Relaxed point defects in Hf3Si2 (P4/mbm)

Each is one defect in a periodic cell, named by the atoms that it adds and removes. Nearby atoms may have rearranged, and its site needn't be the most stable one. Unless it was free, the lattice is the bulk crystal's, which may come from another functional.

Tl in place of one Hf atom (Hf35Si24Tl), relaxed in r2SCAN:
60
Lattice="7.0014 7.0014 0 -7.0014 7.0014 0 0 0 10.9753" pbc="T T T"
Tl 0 0 0
Si 0.906 2.748 0
Hf -3.501 3.501 0
Hf 3.501 3.501 0
Si -0.867 4.381 0
Si -4.253 6.095 0
Si 2.621 6.134 0
Hf 0 7.001 0
Si -2.621 7.869 0
Si 4.253 7.908 0
Si 0.867 9.622 0
Si -0.906 11.255 0
Hf -1.22 2.304 1.822
Hf 1.211 4.723 1.84
Hf -2.279 5.791 1.84
Hf 4.697 5.782 1.822
Hf -4.697 8.221 1.822
Hf 2.279 8.212 1.84
Hf -1.211 9.28 1.84
Hf 1.22 11.698 1.822
Hf -3.501 3.501 3.648
Hf 3.501 3.501 3.648
Hf 0 0 3.709
Si 0.868 2.621 3.652
Si -0.867 4.359 3.66
Si -4.38 6.133 3.652
Si 2.642 6.134 3.66
Hf 0 7.001 3.671
Si -2.642 7.868 3.66
Si 4.38 7.87 3.652
Si 0.867 9.644 3.66
Si -0.868 11.382 3.652
Hf -1.21 2.287 5.488
Hf 1.214 4.707 5.488
Hf -2.295 5.787 5.488
Hf 4.715 5.792 5.488
Hf -4.715 8.211 5.488
Hf 2.295 8.216 5.488
Hf -1.214 9.296 5.488
Hf 1.21 11.716 5.488
Hf 0 0 7.267
Si 0.868 2.621 7.324
Hf -3.501 3.501 7.328
Hf 3.501 3.501 7.328
Si -0.867 4.359 7.315
Si -4.38 6.133 7.324
Si 2.642 6.134 7.315
Hf 0 7.001 7.305
Si -2.642 7.868 7.315
Si 4.38 7.87 7.324
Si 0.867 9.644 7.315
Si -0.868 11.382 7.324
Hf 1.211 4.723 9.136
Hf -2.279 5.791 9.136
Hf 2.279 8.212 9.136
Hf -1.211 9.28 9.136
Hf -1.22 2.304 9.153
Hf 4.697 5.782 9.153
Hf -4.697 8.221 9.153
Hf 1.22 11.698 9.153

Tl in place of one Si atom (Hf36Si23Tl), relaxed in r2SCAN:
60
Lattice="7.0014 7.0014 0 -7.0014 7.0014 0 0 0 10.9753" pbc="T T T"
Si 0.869 2.636 0
Hf -3.499 3.519 0
Si -0.865 4.37 0
Si -4.375 6.127 0
Tl 2.603 6.104 0
Hf -6.983 7.003 0
Hf -0.083 7.031 0
Si -2.651 7.851 0
Si 4.438 7.938 0
Si 0.873 9.634 0
Hf -3.471 10.419 0
Si -0.869 11.375 0
Hf -2.29 5.781 1.83
Hf -4.721 8.212 1.83
Hf -1.211 9.291 1.83
Hf 1.213 11.715 1.833
Hf -1.209 2.292 1.85
Hf 1.146 4.646 1.898
Hf 4.799 5.793 1.879
Hf 2.293 8.299 1.879
Si 2.635 6.136 3.628
Si 0.866 2.619 3.686
Hf -3.503 3.507 3.684
Si -0.882 4.366 3.686
Si -4.366 6.136 3.658
Hf -6.995 7 3.684
Hf -0.005 7.001 3.658
Si -2.635 7.867 3.65
Si 4.369 7.87 3.669
Si 0.86 9.643 3.683
Hf -3.501 10.497 3.658
Si -0.859 11.362 3.683
Hf -1.215 2.285 5.488
Hf 1.224 4.724 5.488
Hf -2.296 5.805 5.488
Hf 4.704 5.788 5.488
Hf -4.697 8.206 5.488
Hf 2.287 8.204 5.488
Hf -1.23 9.272 5.488
Hf 1.223 11.725 5.488
Si 0.866 2.619 7.289
Hf -3.503 3.507 7.291
Si -0.882 4.366 7.289
Si -4.366 6.136 7.318
Si 2.635 6.136 7.347
Hf -6.995 7 7.291
Hf -0.005 7.001 7.318
Si -2.635 7.867 7.325
Si 4.369 7.87 7.307
Si 0.86 9.643 7.293
Hf -3.501 10.497 7.318
Si -0.859 11.362 7.293
Hf -1.209 2.292 9.125
Hf 1.146 4.646 9.077
Hf -2.29 5.781 9.145
Hf 4.799 5.793 9.097
Hf -4.721 8.212 9.145
Hf 2.293 8.299 9.097
Hf -1.211 9.291 9.145
Hf 1.213 11.715 9.142
